Relaxed structures from a DFT study of CCHCHCHCHC adsorbed on Ir(111)

They can include metastable forms and reference structures, such as a clean host or a free molecule. Learned potentials proposed many of the starting structures, and made any amorphous part.

A slab (C6H4Ir96), relaxed in rev-vdW-DF2 with the first 64 atoms held:
106
Lattice="10.9144 0 0 -5.4572 9.4522 0 0 0 30" pbc="T T F"
Ir 1.364 0.788 6
Ir 4.093 0.788 6
Ir 6.822 0.788 6
Ir 9.55 0.788 6
Ir 0 3.151 6
Ir 2.729 3.151 6
Ir 5.457 3.151 6
Ir 8.186 3.151 6
Ir -1.364 5.514 6
Ir 1.364 5.514 6
Ir 4.093 5.514 6
Ir 6.822 5.514 6
Ir -2.729 7.877 6
Ir 0 7.877 6
Ir 2.729 7.877 6
Ir 5.457 7.877 6
Ir 0 0 8.228
Ir 2.729 0 8.228
Ir 5.457 0 8.228
Ir 8.186 0 8.228
Ir -1.364 2.363 8.228
Ir 1.364 2.363 8.228
Ir 4.093 2.363 8.228
Ir 6.822 2.363 8.228
Ir -2.729 4.726 8.228
Ir 0 4.726 8.228
Ir 2.729 4.726 8.228
Ir 5.457 4.726 8.228
Ir -4.093 7.089 8.228
Ir -1.364 7.089 8.228
Ir 1.364 7.089 8.228
Ir 4.093 7.089 8.228
Ir 0 1.575 10.456
Ir 2.729 1.575 10.456
Ir 5.457 1.575 10.456
Ir 8.186 1.575 10.456
Ir -1.364 3.938 10.456
Ir 1.364 3.938 10.456
Ir 4.093 3.938 10.456
Ir 6.822 3.938 10.456
Ir -2.729 6.301 10.456
Ir 0 6.301 10.456
Ir 2.729 6.301 10.456
Ir 5.457 6.301 10.456
Ir -4.093 8.665 10.456
Ir -1.364 8.665 10.456
Ir 1.364 8.665 10.456
Ir 4.093 8.665 10.456
Ir 1.364 0.788 12.684
Ir 4.093 0.788 12.684
Ir 6.822 0.788 12.684
Ir 9.55 0.788 12.684
Ir 0 3.151 12.684
Ir 2.729 3.151 12.684
Ir 5.457 3.151 12.684
Ir 8.186 3.151 12.684
Ir -1.364 5.514 12.684
Ir 1.364 5.514 12.684
Ir 4.093 5.514 12.684
Ir 6.822 5.514 12.684
Ir -2.729 7.877 12.684
Ir 0 7.877 12.684
Ir 2.729 7.877 12.684
Ir 5.457 7.877 12.684
Ir 2.739 0 14.901
Ir 6.828 2.344 14.898
Ir 1.366 2.363 14.889
Ir 4.096 2.352 14.908
Ir 9.545 2.358 14.895
Ir -2.727 4.725 14.896
Ir 0.012 4.733 14.908
Ir 2.728 4.732 14.907
Ir 5.461 4.72 14.89
Ir -4.09 7.084 14.901
Ir -1.347 7.096 14.902
Ir 1.364 7.092 14.886
Ir 4.088 7.089 14.888
Ir 0 9.444 14.887
Ir 2.712 9.431 14.922
Ir 5.452 9.445 14.899
Ir 0.002 1.567 17.081
Ir 2.695 1.587 17.075
Ir 8.227 1.579 17.077
Ir -1.366 3.929 17.08
Ir 1.372 3.892 17.075
Ir 4.114 3.933 17.086
Ir 6.83 3.927 17.079
Ir -2.718 6.291 17.079
Ir 5.466 6.29 17.082
Ir -4.091 8.651 17.082
Ir 4.133 8.669 17.079
Ir 5.465 1.612 17.154
Ir -0.026 6.236 17.162
Ir 2.791 6.265 17.162
Ir -1.429 8.659 17.16
Ir 1.398 8.662 17.258
C 5.416 0.044 18.431
C 1.404 6.995 18.433
C 5.122 0.09 19.824
C 1.288 6.712 19.823
H 4.51 0.953 20.113
H 1.718 5.744 20.11
C 0.733 7.456 20.843
C 0.029 8.687 20.843
H 0.813 6.992 21.829
H -0.327 8.993 21.83

A slab (C6H4Ir96), relaxed in rev-vdW-DF2 with the first 64 atoms held:
106
Lattice="10.9144 0 0 -5.4572 9.4522 0 0 0 30" pbc="T T F"
Ir 1.364 0.788 6
Ir 4.093 0.788 6
Ir 6.822 0.788 6
Ir 9.55 0.788 6
Ir 0 3.151 6
Ir 2.729 3.151 6
Ir 5.457 3.151 6
Ir 8.186 3.151 6
Ir -1.364 5.514 6
Ir 1.364 5.514 6
Ir 4.093 5.514 6
Ir 6.822 5.514 6
Ir -2.729 7.877 6
Ir 0 7.877 6
Ir 2.729 7.877 6
Ir 5.457 7.877 6
Ir 0 0 8.228
Ir 2.729 0 8.228
Ir 5.457 0 8.228
Ir 8.186 0 8.228
Ir -1.364 2.363 8.228
Ir 1.364 2.363 8.228
Ir 4.093 2.363 8.228
Ir 6.822 2.363 8.228
Ir -2.729 4.726 8.228
Ir 0 4.726 8.228
Ir 2.729 4.726 8.228
Ir 5.457 4.726 8.228
Ir -4.093 7.089 8.228
Ir -1.364 7.089 8.228
Ir 1.364 7.089 8.228
Ir 4.093 7.089 8.228
Ir 0 1.575 10.456
Ir 2.729 1.575 10.456
Ir 5.457 1.575 10.456
Ir 8.186 1.575 10.456
Ir -1.364 3.938 10.456
Ir 1.364 3.938 10.456
Ir 4.093 3.938 10.456
Ir 6.822 3.938 10.456
Ir -2.729 6.301 10.456
Ir 0 6.301 10.456
Ir 2.729 6.301 10.456
Ir 5.457 6.301 10.456
Ir -4.093 8.665 10.456
Ir -1.364 8.665 10.456
Ir 1.364 8.665 10.456
Ir 4.093 8.665 10.456
Ir 1.364 0.788 12.684
Ir 4.093 0.788 12.684
Ir 6.822 0.788 12.684
Ir 9.55 0.788 12.684
Ir 0 3.151 12.684
Ir 2.729 3.151 12.684
Ir 5.457 3.151 12.684
Ir 8.186 3.151 12.684
Ir -1.364 5.514 12.684
Ir 1.364 5.514 12.684
Ir 4.093 5.514 12.684
Ir 6.822 5.514 12.684
Ir -2.729 7.877 12.684
Ir 0 7.877 12.684
Ir 2.729 7.877 12.684
Ir 5.457 7.877 12.684
Ir 0.007 -0.001 14.905
Ir 2.729 0.008 14.868
Ir 5.465 0.008 14.897
Ir 8.204 0.007 14.914
Ir 1.332 2.338 14.943
Ir -1.36 2.361 14.903
Ir 4.089 2.368 14.904
Ir 6.829 2.373 14.909
Ir 0.015 4.713 14.868
Ir 2.736 4.719 14.903
Ir 5.462 4.729 14.899
Ir 8.182 4.718 14.907
Ir -1.361 7.086 14.893
Ir 1.378 7.088 14.893
Ir 4.109 7.086 14.912
Ir 6.821 7.085 14.903
Ir 8.171 1.508 17.134
Ir 2.738 1.554 17.077
Ir 5.413 1.552 17.081
Ir 1.361 3.938 17.072
Ir 4.116 3.942 17.077
Ir -1.345 3.99 17.14
Ir -2.675 6.318 17.072
Ir 0.015 6.281 17.067
Ir 2.69 6.268 17.086
Ir -4.018 8.627 17.139
Ir 1.348 8.648 17.066
Ir -1.359 8.665 17.074
Ir 4.026 8.67 17.14
Ir 6.787 3.953 17.24
Ir 5.47 6.254 17.225
Ir 0.029 1.576 17.349
C 8.224 3.216 18.411
C 5.543 7.868 18.407
C 8.6 2.07 19.191
C 4.739 8.762 19.189
C -0.124 0.673 19.364
C -0.837 1.904 19.365
H 0.875 0.691 19.814
H -0.322 2.761 19.813
H 7.916 1.614 19.916
H 4.008 8.393 19.92

A slab (C6H4Ir96), relaxed in rev-vdW-DF2 with the first 64 atoms held:
106
Lattice="10.9144 0 0 -5.4572 9.4522 0 0 0 30" pbc="T T F"
Ir 1.364 0.788 6
Ir 4.093 0.788 6
Ir 6.822 0.788 6
Ir 9.55 0.788 6
Ir 0 3.151 6
Ir 2.729 3.151 6
Ir 5.457 3.151 6
Ir 8.186 3.151 6
Ir -1.364 5.514 6
Ir 1.364 5.514 6
Ir 4.093 5.514 6
Ir 6.822 5.514 6
Ir -2.729 7.877 6
Ir 0 7.877 6
Ir 2.729 7.877 6
Ir 5.457 7.877 6
Ir 0 0 8.228
Ir 2.729 0 8.228
Ir 5.457 0 8.228
Ir 8.186 0 8.228
Ir -1.364 2.363 8.228
Ir 1.364 2.363 8.228
Ir 4.093 2.363 8.228
Ir 6.822 2.363 8.228
Ir -2.729 4.726 8.228
Ir 0 4.726 8.228
Ir 2.729 4.726 8.228
Ir 5.457 4.726 8.228
Ir -4.093 7.089 8.228
Ir -1.364 7.089 8.228
Ir 1.364 7.089 8.228
Ir 4.093 7.089 8.228
Ir 0 1.575 10.456
Ir 2.729 1.575 10.456
Ir 5.457 1.575 10.456
Ir 8.186 1.575 10.456
Ir -1.364 3.938 10.456
Ir 1.364 3.938 10.456
Ir 4.093 3.938 10.456
Ir 6.822 3.938 10.456
Ir -2.729 6.301 10.456
Ir 0 6.301 10.456
Ir 2.729 6.301 10.456
Ir 5.457 6.301 10.456
Ir -4.093 8.665 10.456
Ir -1.364 8.665 10.456
Ir 1.364 8.665 10.456
Ir 4.093 8.665 10.456
Ir 1.364 0.788 12.684
Ir 4.093 0.788 12.684
Ir 6.822 0.788 12.684
Ir 9.55 0.788 12.684
Ir 0 3.151 12.684
Ir 2.729 3.151 12.684
Ir 5.457 3.151 12.684
Ir 8.186 3.151 12.684
Ir -1.364 5.514 12.684
Ir 1.364 5.514 12.684
Ir 4.093 5.514 12.684
Ir 6.822 5.514 12.684
Ir -2.729 7.877 12.684
Ir 0 7.877 12.684
Ir 2.729 7.877 12.684
Ir 5.457 7.877 12.684
Ir 5.465 0.007 14.895
Ir 8.203 0.015 14.911
Ir -1.365 2.367 14.862
Ir 1.356 2.358 14.897
Ir 4.082 2.36 14.914
Ir 6.837 2.37 14.905
Ir -2.712 4.724 14.917
Ir 0.005 4.711 14.917
Ir 2.696 4.7 14.937
Ir 5.457 4.723 14.897
Ir -4.086 7.102 14.902
Ir -1.359 7.088 14.899
Ir 1.37 7.083 14.894
Ir 4.097 7.088 14.896
Ir 5.46 9.443 14.886
Ir -2.726 9.45 14.902
Ir 0.018 1.515 17.108
Ir 5.498 1.573 17.082
Ir 4.137 3.949 17.074
Ir -1.36 3.998 17.124
Ir 6.805 3.964 17.076
Ir -2.722 6.327 17.079
Ir 0.03 6.335 17.075
Ir 2.742 6.299 17.078
Ir 5.488 6.316 17.078
Ir -1.298 8.641 17.083
Ir 4.07 8.588 17.08
Ir 1.39 8.677 17.081
Ir 2.824 1.584 17.153
Ir 8.174 1.571 17.206
Ir -4.061 8.63 17.242
Ir 1.422 3.968 17.357
C 1.319 0.789 18.431
C -1.291 2.316 18.378
C -0.926 3.399 19.229
C 2.075 1.668 19.252
C 1.738 3.112 19.377
C 0.485 3.831 19.379
H 2.542 3.663 19.877
H -1.649 3.835 19.927
H 0.553 4.806 19.874
H 2.812 1.279 19.963

A slab (C6H4Ir96), relaxed in rev-vdW-DF2 with the first 64 atoms held:
106
Lattice="10.9144 0 0 -5.4572 9.4522 0 0 0 30" pbc="T T F"
Ir 1.364 0.788 6
Ir 4.093 0.788 6
Ir 6.822 0.788 6
Ir 9.55 0.788 6
Ir 0 3.151 6
Ir 2.729 3.151 6
Ir 5.457 3.151 6
Ir 8.186 3.151 6
Ir -1.364 5.514 6
Ir 1.364 5.514 6
Ir 4.093 5.514 6
Ir 6.822 5.514 6
Ir -2.729 7.877 6
Ir 0 7.877 6
Ir 2.729 7.877 6
Ir 5.457 7.877 6
Ir 0 0 8.228
Ir 2.729 0 8.228
Ir 5.457 0 8.228
Ir 8.186 0 8.228
Ir -1.364 2.363 8.228
Ir 1.364 2.363 8.228
Ir 4.093 2.363 8.228
Ir 6.822 2.363 8.228
Ir -2.729 4.726 8.228
Ir 0 4.726 8.228
Ir 2.729 4.726 8.228
Ir 5.457 4.726 8.228
Ir -4.093 7.089 8.228
Ir -1.364 7.089 8.228
Ir 1.364 7.089 8.228
Ir 4.093 7.089 8.228
Ir 0 1.575 10.456
Ir 2.729 1.575 10.456
Ir 5.457 1.575 10.456
Ir 8.186 1.575 10.456
Ir -1.364 3.938 10.456
Ir 1.364 3.938 10.456
Ir 4.093 3.938 10.456
Ir 6.822 3.938 10.456
Ir -2.729 6.301 10.456
Ir 0 6.301 10.456
Ir 2.729 6.301 10.456
Ir 5.457 6.301 10.456
Ir -4.093 8.665 10.456
Ir -1.364 8.665 10.456
Ir 1.364 8.665 10.456
Ir 4.093 8.665 10.456
Ir 1.364 0.788 12.684
Ir 4.093 0.788 12.684
Ir 6.822 0.788 12.684
Ir 9.55 0.788 12.684
Ir 0 3.151 12.684
Ir 2.729 3.151 12.684
Ir 5.457 3.151 12.684
Ir 8.186 3.151 12.684
Ir -1.364 5.514 12.684
Ir 1.364 5.514 12.684
Ir 4.093 5.514 12.684
Ir 6.822 5.514 12.684
Ir -2.729 7.877 12.684
Ir 0 7.877 12.684
Ir 2.729 7.877 12.684
Ir 5.457 7.877 12.684
Ir -1.355 2.368 14.895
Ir 1.37 2.363 14.89
Ir 4.093 2.359 14.899
Ir 6.82 2.364 14.892
Ir -2.71 4.735 14.907
Ir 0.007 4.732 14.907
Ir 2.727 4.727 14.909
Ir 5.461 4.729 14.899
Ir -4.082 7.092 14.906
Ir -1.371 7.093 14.876
Ir 1.363 7.08 14.907
Ir 4.097 7.084 14.89
Ir -2.725 9.441 14.906
Ir 0.001 9.432 14.907
Ir 2.729 9.442 14.895
Ir -5.454 9.45 14.9
Ir 0.017 1.583 17.078
Ir 2.739 1.578 17.081
Ir 5.466 1.563 17.08
Ir 8.203 1.566 17.076
Ir -1.386 3.877 17.078
Ir 4.147 3.907 17.089
Ir 6.837 3.937 17.08
Ir 5.46 6.291 17.081
Ir 4.095 8.646 17.078
Ir -4.125 8.683 17.081
Ir 1.407 8.715 17.078
Ir 1.39 3.917 17.185
Ir -2.749 6.286 17.164
Ir 0.028 6.285 17.211
Ir 2.761 6.29 17.185
Ir -1.361 8.691 17.163
C -1.344 7.078 18.441
C 1.364 5.516 18.491
C 1.461 5.457 19.904
C -1.467 7.147 19.855
H -2.369 7.666 20.2
H 2.355 4.94 20.275
C -0.633 6.663 20.844
C 0.603 5.95 20.867
H 0.946 5.75 21.887
H -1.003 6.874 21.851

A slab (C6H4Ir96), relaxed in rev-vdW-DF2 with the first 64 atoms held:
106
Lattice="10.9144 0 0 -5.4572 9.4522 0 0 0 30" pbc="T T F"
Ir 1.364 0.788 6
Ir 4.093 0.788 6
Ir 6.822 0.788 6
Ir 9.55 0.788 6
Ir 0 3.151 6
Ir 2.729 3.151 6
Ir 5.457 3.151 6
Ir 8.186 3.151 6
Ir -1.364 5.514 6
Ir 1.364 5.514 6
Ir 4.093 5.514 6
Ir 6.822 5.514 6
Ir -2.729 7.877 6
Ir 0 7.877 6
Ir 2.729 7.877 6
Ir 5.457 7.877 6
Ir 0 0 8.228
Ir 2.729 0 8.228
Ir 5.457 0 8.228
Ir 8.186 0 8.228
Ir -1.364 2.363 8.228
Ir 1.364 2.363 8.228
Ir 4.093 2.363 8.228
Ir 6.822 2.363 8.228
Ir -2.729 4.726 8.228
Ir 0 4.726 8.228
Ir 2.729 4.726 8.228
Ir 5.457 4.726 8.228
Ir -4.093 7.089 8.228
Ir -1.364 7.089 8.228
Ir 1.364 7.089 8.228
Ir 4.093 7.089 8.228
Ir 0 1.575 10.456
Ir 2.729 1.575 10.456
Ir 5.457 1.575 10.456
Ir 8.186 1.575 10.456
Ir -1.364 3.938 10.456
Ir 1.364 3.938 10.456
Ir 4.093 3.938 10.456
Ir 6.822 3.938 10.456
Ir -2.729 6.301 10.456
Ir 0 6.301 10.456
Ir 2.729 6.301 10.456
Ir 5.457 6.301 10.456
Ir -4.093 8.665 10.456
Ir -1.364 8.665 10.456
Ir 1.364 8.665 10.456
Ir 4.093 8.665 10.456
Ir 1.364 0.788 12.684
Ir 4.093 0.788 12.684
Ir 6.822 0.788 12.684
Ir 9.55 0.788 12.684
Ir 0 3.151 12.684
Ir 2.729 3.151 12.684
Ir 5.457 3.151 12.684
Ir 8.186 3.151 12.684
Ir -1.364 5.514 12.684
Ir 1.364 5.514 12.684
Ir 4.093 5.514 12.684
Ir 6.822 5.514 12.684
Ir -2.729 7.877 12.684
Ir 0 7.877 12.684
Ir 2.729 7.877 12.684
Ir 5.457 7.877 12.684
Ir 10.907 0.001 14.899
Ir -1.366 2.372 14.908
Ir 1.358 2.366 14.897
Ir 4.099 2.367 14.888
Ir 6.838 2.363 14.899
Ir -2.721 4.722 14.925
Ir -0.008 4.723 14.908
Ir 2.724 4.732 14.899
Ir 5.472 4.723 14.915
Ir -4.083 7.078 14.915
Ir -1.356 7.075 14.899
Ir 1.365 7.089 14.881
Ir 4.093 7.089 14.901
Ir -2.729 9.445 14.888
Ir 0.008 9.448 14.899
Ir 2.729 9.451 14.881
Ir 0.048 1.554 17.085
Ir 2.738 1.57 17.076
Ir 5.428 1.551 17.067
Ir 1.407 3.907 17.085
Ir 4.074 3.939 17.074
Ir 2.715 6.312 17.075
Ir 5.446 6.308 17.077
Ir -4.103 8.68 17.074
Ir -1.358 8.702 17.067
Ir 1.364 8.665 17.066
Ir 4.077 8.671 17.075
Ir 8.22 1.542 17.16
Ir 6.719 3.947 17.203
Ir 0.045 6.288 17.16
Ir -2.788 6.386 17.203
Ir -1.314 3.91 17.324
C 8.177 3.054 18.447
C -1.285 5.57 18.447
C 7.231 3.397 19.444
C -2.055 6.218 19.444
H 6.563 2.574 19.724
H -1.676 7.208 19.724
C 7.183 4.516 20.343
C -3.048 5.7 20.343
H 6.426 4.41 21.125
H -3.335 6.408 21.125
